Relaxed structures from a DFT study of the reaction F* + BF2* → BF3 (ligand's removal by a reducing agent's fragment; following BF3 → BF2* + F*; the grafted B is bonded to one Ru of the surface) on bare Ru(0001)

They can include metastable forms and reference structures, such as a clean host or a free molecule. Learned potentials proposed many of the starting structures, and made any amorphous part.

A slab (BF3Ru64), relaxed in r2SCAN+rVV10 with the first 32 atoms held:
68
Lattice="10.788 0 0 -5.394 9.3427 0 0 0 22.5" pbc="T T F"
Ru 0 1.557 6
Ru 2.697 1.557 6
Ru 5.394 1.557 6
Ru 8.091 1.557 6
Ru -1.348 3.893 6
Ru 1.349 3.893 6
Ru 4.046 3.893 6
Ru 6.743 3.893 6
Ru -2.697 6.229 6
Ru 0 6.229 6
Ru 2.697 6.229 6
Ru 5.394 6.229 6
Ru -4.045 8.564 6
Ru -1.348 8.564 6
Ru 1.349 8.564 6
Ru 4.046 8.564 6
Ru 1.349 0.779 8.126
Ru 4.045 0.779 8.126
Ru 6.743 0.779 8.126
Ru 9.44 0.779 8.126
Ru 0 3.114 8.126
Ru 2.697 3.114 8.126
Ru 5.394 3.114 8.126
Ru 8.091 3.114 8.126
Ru -1.348 5.45 8.126
Ru 1.349 5.45 8.126
Ru 4.046 5.45 8.126
Ru 6.743 5.45 8.126
Ru -2.697 7.786 8.126
Ru 0 7.786 8.126
Ru 2.697 7.786 8.126
Ru 5.394 7.786 8.126
Ru 1.34 3.89 10.245
Ru 4.047 3.889 10.244
Ru 2.692 6.238 10.245
Ru -1.351 8.569 10.238
Ru 1.357 8.569 10.222
Ru 0 1.563 10.259
Ru 2.695 1.557 10.272
Ru 5.39 1.554 10.251
Ru 8.088 1.562 10.258
Ru -1.354 3.888 10.265
Ru 6.737 3.893 10.252
Ru -2.702 6.226 10.259
Ru -0.003 6.241 10.274
Ru 5.396 6.228 10.271
Ru -4.055 8.564 10.263
Ru 4.049 8.562 10.256
Ru 1.34 0.772 12.305
Ru 4.046 0.767 12.303
Ru 6.736 0.775 12.298
Ru 9.434 0.781 12.304
Ru -0.027 3.081 12.298
Ru 2.692 3.128 12.306
Ru 5.417 3.096 12.299
Ru 8.073 3.093 12.304
Ru -1.363 5.437 12.315
Ru 1.375 5.435 12.302
Ru 4.032 5.441 12.305
Ru 6.733 5.448 12.3
Ru -2.717 7.804 12.301
Ru 2.695 7.821 12.295
Ru 5.396 7.791 12.306
Ru -0.017 7.776 12.35
F 2.684 4.685 13.942
B -0.398 7.13 14.311
F -1.037 5.95 14.633
F -0.04 7.81 15.384

A slab (BF3Ru64), relaxed in r2SCAN+rVV10 with the first 32 atoms held:
68
Lattice="10.788 0 0 -5.394 9.3427 0 0 0 22.5" pbc="T T F"
Ru 0 1.557 6
Ru 2.697 1.557 6
Ru 5.394 1.557 6
Ru 8.091 1.557 6
Ru -1.348 3.893 6
Ru 1.349 3.893 6
Ru 4.046 3.893 6
Ru 6.743 3.893 6
Ru -2.697 6.229 6
Ru 0 6.229 6
Ru 2.697 6.229 6
Ru 5.394 6.229 6
Ru -4.045 8.564 6
Ru -1.348 8.564 6
Ru 1.349 8.564 6
Ru 4.046 8.564 6
Ru 1.349 0.779 8.126
Ru 4.045 0.779 8.126
Ru 6.743 0.779 8.126
Ru 9.44 0.779 8.126
Ru 0 3.114 8.126
Ru 2.697 3.114 8.126
Ru 5.394 3.114 8.126
Ru 8.091 3.114 8.126
Ru -1.348 5.45 8.126
Ru 1.349 5.45 8.126
Ru 4.046 5.45 8.126
Ru 6.743 5.45 8.126
Ru -2.697 7.786 8.126
Ru 0 7.786 8.126
Ru 2.697 7.786 8.126
Ru 5.394 7.786 8.126
Ru 1.349 3.884 10.223
Ru 6.737 3.896 10.25
Ru 2.697 6.23 10.233
Ru -0.006 1.553 10.258
Ru 2.697 1.557 10.261
Ru 5.389 1.56 10.253
Ru 8.082 1.559 10.264
Ru -1.343 3.897 10.255
Ru 4.041 3.895 10.251
Ru -2.694 6.228 10.253
Ru 0.005 6.22 10.256
Ru 5.393 6.228 10.267
Ru -4.044 8.565 10.263
Ru -1.352 8.573 10.264
Ru 1.348 8.571 10.256
Ru 4.046 8.573 10.257
Ru 1.344 0.785 12.306
Ru 4.031 0.809 12.306
Ru 6.738 0.793 12.302
Ru 9.431 0.782 12.304
Ru 0.007 3.096 12.294
Ru 2.694 3.122 12.301
Ru 5.382 3.114 12.306
Ru 8.082 3.088 12.292
Ru -1.381 5.439 12.319
Ru 1.347 5.469 12.341
Ru 4.027 5.452 12.304
Ru 6.709 5.47 12.297
Ru -2.733 7.81 12.297
Ru 0 7.805 12.309
Ru 2.72 7.796 12.293
Ru 5.389 7.79 12.302
F -1.744 5.409 14.241
B 0.855 6.065 14.301
F 0.309 7.3 14.586
F 1.083 5.342 15.376

A slab (BF3Ru64), relaxed in r2SCAN+rVV10 with the first 32 atoms held:
68
Lattice="10.788 0 0 -5.394 9.3427 0 0 0 22.5" pbc="T T F"
Ru 0 1.557 6
Ru 2.697 1.557 6
Ru 5.394 1.557 6
Ru 8.091 1.557 6
Ru -1.348 3.893 6
Ru 1.348 3.893 6
Ru 4.045 3.893 6
Ru 6.743 3.893 6
Ru -2.697 6.228 6
Ru 0 6.228 6
Ru 2.697 6.228 6
Ru 5.394 6.228 6
Ru -4.045 8.564 6
Ru -1.348 8.564 6
Ru 1.348 8.564 6
Ru 4.045 8.564 6
Ru 1.348 0.779 8.126
Ru 4.045 0.779 8.126
Ru 6.743 0.779 8.126
Ru 9.44 0.779 8.126
Ru 0 3.114 8.126
Ru 2.697 3.114 8.126
Ru 5.394 3.114 8.126
Ru 8.091 3.114 8.126
Ru -1.348 5.45 8.126
Ru 1.348 5.45 8.126
Ru 4.045 5.45 8.126
Ru 6.743 5.45 8.126
Ru -2.697 7.786 8.126
Ru 0 7.786 8.126
Ru 2.697 7.786 8.126
Ru 5.394 7.786 8.126
Ru -1.354 3.888 10.245
Ru 1.347 3.89 10.242
Ru -0.007 6.235 10.248
Ru 5.403 6.233 10.219
Ru -0.004 1.554 10.267
Ru 2.688 1.55 10.263
Ru 5.39 1.559 10.254
Ru 8.09 1.557 10.253
Ru 4.046 3.902 10.256
Ru 6.737 3.897 10.257
Ru -2.697 6.228 10.275
Ru 2.695 6.235 10.258
Ru -4.046 8.57 10.262
Ru -1.35 8.568 10.259
Ru 1.345 8.565 10.257
Ru 4.04 8.563 10.255
Ru 1.335 0.749 12.305
Ru 4.047 0.765 12.302
Ru 6.736 0.78 12.304
Ru 9.429 0.768 12.303
Ru -0.015 3.131 12.303
Ru 2.714 3.091 12.308
Ru 5.412 3.108 12.305
Ru 8.058 3.098 12.298
Ru -1.344 5.441 12.306
Ru 4.041 5.431 12.348
Ru 6.725 5.448 12.304
Ru 1.312 5.46 12.3
Ru -2.707 7.798 12.304
Ru -0.006 7.822 12.3
Ru 2.695 7.8 12.305
Ru 5.387 7.779 12.298
F 0.05 4.643 13.94
B 3.556 4.831 14.3
F 2.897 3.653 14.599
F 3.869 5.513 15.386

A slab (BF3Ru64), relaxed in r2SCAN+rVV10 with the first 32 atoms held:
68
Lattice="10.788 0 0 -5.394 9.3427 0 0 0 22.5" pbc="T T F"
Ru 0 1.557 6
Ru 2.697 1.557 6
Ru 5.394 1.557 6
Ru 8.091 1.557 6
Ru -1.348 3.893 6
Ru 1.349 3.893 6
Ru 4.046 3.893 6
Ru 6.743 3.893 6
Ru -2.697 6.229 6
Ru 0 6.229 6
Ru 2.697 6.229 6
Ru 5.394 6.229 6
Ru -4.045 8.564 6
Ru -1.348 8.564 6
Ru 1.349 8.564 6
Ru 4.046 8.564 6
Ru 1.349 0.779 8.126
Ru 4.045 0.779 8.126
Ru 6.743 0.779 8.126
Ru 9.44 0.779 8.126
Ru 0 3.114 8.126
Ru 2.697 3.114 8.126
Ru 5.394 3.114 8.126
Ru 8.091 3.114 8.126
Ru -1.348 5.45 8.126
Ru 1.349 5.45 8.126
Ru 4.046 5.45 8.126
Ru 6.743 5.45 8.126
Ru -2.697 7.786 8.126
Ru 0 7.786 8.126
Ru 2.697 7.786 8.126
Ru 5.394 7.786 8.126
Ru -0.005 1.548 10.219
Ru -0.006 6.23 10.242
Ru 2.702 6.231 10.248
Ru 1.343 8.572 10.244
Ru 2.694 1.562 10.255
Ru 5.39 1.558 10.253
Ru 8.093 1.559 10.257
Ru -1.345 3.888 10.256
Ru 1.35 3.892 10.259
Ru 4.043 3.896 10.257
Ru 6.741 3.896 10.254
Ru -2.703 6.24 10.263
Ru 5.394 6.228 10.259
Ru -4.046 8.561 10.262
Ru -1.356 8.57 10.267
Ru 4.039 8.564 10.274
Ru 1.342 0.789 12.298
Ru 4.033 0.793 12.303
Ru 6.739 0.814 12.297
Ru 9.439 0.797 12.303
Ru -0.022 3.129 12.349
Ru 2.704 3.108 12.304
Ru 5.391 3.119 12.304
Ru 8.07 3.1 12.304
Ru -1.383 5.448 12.307
Ru 4.075 5.437 12.3
Ru 1.368 5.476 12.301
Ru 6.723 5.456 12.302
Ru -2.724 7.814 12.306
Ru 0.013 7.791 12.301
Ru 2.677 7.785 12.307
Ru 5.403 7.788 12.304
F 1.312 6.982 13.939
B -0.265 3.879 14.296
F -0.99 5.017 14.597
F 0.219 3.298 15.377
